Relaxed structures: Si0.96875Sn0.03125/Si0.5Ge0.5 on Si0.84375Ge0.15625(001)

Each layer is strained to the substrate's lattice, and an alloy is one quasirandom cell.

Bulk Si0.5Ge0.5, strained in its (001) plane (Si0.5Ge0.5), relaxed in r2SCAN+rVV10:
{"group": "P2", "cell": {"a": 7.73, "b": 11.161, "c": 7.73, "beta": 90.0}, "sites": [["Ge", "1a", 0, 0.4372, 0], ["Ge", "1a", 0, 0.9324, 0], ["Ge", "1c", 0.5, 0.4424, 0], ["Ge", "1c", 0.5, 0.9377, 0], ["Ge", "2e", 0.0039, 0.5644, 0.746], ["Ge", "2e", 0.004, 0.0605, 0.2539], ["Ge", "2e", 0.2519, 0.3151, 0.4961], ["Ge", "2e", 0.2523, 0.3099, 0.004], ["Ge", "2e", 0.2538, 0.1852, 0.7479], ["Ge", "2e", 0.2539, 0.6898, 0.2518], ["Si", "1b", 0, 0.4375, 0.5], ["Si", "1b", 0, 0.9329, 0.5], ["Si", "1d", 0.5, 0.4422, 0.5], ["Si", "1d", 0.5, 0.9376, 0.5], ["Si", "2e", 0.2519, 0.8148, 0.5035], ["Si", "2e", 0.2522, 0.8101, 0.9964], ["Si", "2e", 0.2539, 0.1852, 0.2523], ["Si", "2e", 0.2539, 0.6898, 0.748], ["Si", "2e", 0.4964, 0.0606, 0.2538], ["Si", "2e", 0.4965, 0.5644, 0.7462]]}

A superlattice of the two layers (22 Ge, 73 Si and 1 Sn atoms), relaxed in r2SCAN:
96
Lattice="7.7301 0 0 0 7.7301 0 0 0 33.1328" pbc="T T T"
Si 3.879 0 0.652
Si 7.717 0 0.688
Si 3.867 3.865 0.684
Si 7.728 3.865 0.72
Si 1.94 0.005 1.989
Si 5.79 7.725 2.049
Si 1.94 3.86 2.054
Si 5.791 3.87 2.061
Si 1.938 1.899 3.374
Si 5.793 1.929 3.412
Si 1.937 5.831 3.364
Si 5.793 5.8 3.422
Si 0.022 1.908 4.744
Si 0.025 5.823 4.744
Si 3.844 1.907 4.753
Si 3.84 5.823 4.753
Si 0.118 3.865 6.039
Si 3.747 3.865 6.044
Si 0.003 0 6.15
Si 3.862 0 6.155
Si 1.932 0.001 7.514
Si 5.798 0 7.522
Si 1.931 3.865 7.507
Sn 5.799 3.866 7.515
Si 1.932 1.928 8.878
Si 1.932 5.802 8.878
Si 5.798 1.814 8.987
Si 5.798 5.917 8.988
Si 0.025 1.907 10.281
Si 3.84 1.908 10.282
Si 0.024 5.823 10.281
Si 3.841 5.823 10.282
Si 0.002 3.865 11.606
Si 3.863 3.865 11.61
Si 0.033 0 11.664
Si 3.833 0 11.667
Si 5.8 0.002 12.986
Si 1.93 3.867 12.97
Si 5.8 3.863 12.964
Si 1.931 7.728 13.043
Si 5.801 1.942 14.339
Si 5.801 5.789 14.33
Si 1.93 1.953 14.352
Si 1.93 5.778 14.361
Si 0 1.961 15.703
Si 3.865 1.961 15.691
Si 3.875 5.769 15.691
Si 7.72 5.769 15.703
Ge 3.867 0 17.069
Ge 7.728 0 17.089
Si 3.87 3.865 17.067
Si 7.725 3.865 17.083
Si 5.79 3.843 18.432
Si 1.94 3.887 18.423
Si 5.789 0.022 18.483
Si 1.941 7.708 18.479
Ge 1.957 1.948 19.831
Si 5.772 1.947 19.824
Si 1.958 5.782 19.82
Ge 5.774 5.783 19.835
Si 3.894 1.962 21.226
Ge 7.697 1.963 21.238
Ge 0.035 5.767 21.238
Si 3.835 5.768 21.226
Ge 3.865 0 22.598
Si 3.865 3.865 22.599
Ge 0 0 22.663
Si 0 3.865 22.659
Ge 1.948 3.834 24.027
Ge 5.781 3.896 24.027
Ge 1.952 0.032 24.089
Ge 5.778 7.698 24.089
Si 1.964 1.952 25.486
Ge 5.768 1.95 25.488
Ge 1.962 5.78 25.486
Si 5.766 5.778 25.488
Ge 0.033 1.965 26.886
Si 3.836 1.964 26.884
Si 3.891 5.766 26.884
Ge 7.699 5.765 26.886
Ge 0.001 0 28.318
Ge 3.864 0 28.256
Si 0.002 3.865 28.32
Si 3.863 3.865 28.265
Si 5.781 3.835 29.637
Si 1.949 3.895 29.647
Si 5.778 0.03 29.682
Si 1.952 7.7 29.687
Ge 1.965 1.941 31.036
Si 5.765 1.946 31.036
Si 1.964 5.788 31.047
Ge 5.764 5.786 31.025
Si 3.893 1.943 32.448
Ge 7.7 1.942 32.439
Ge 0.018 5.788 32.439
Si 3.849 5.787 32.448
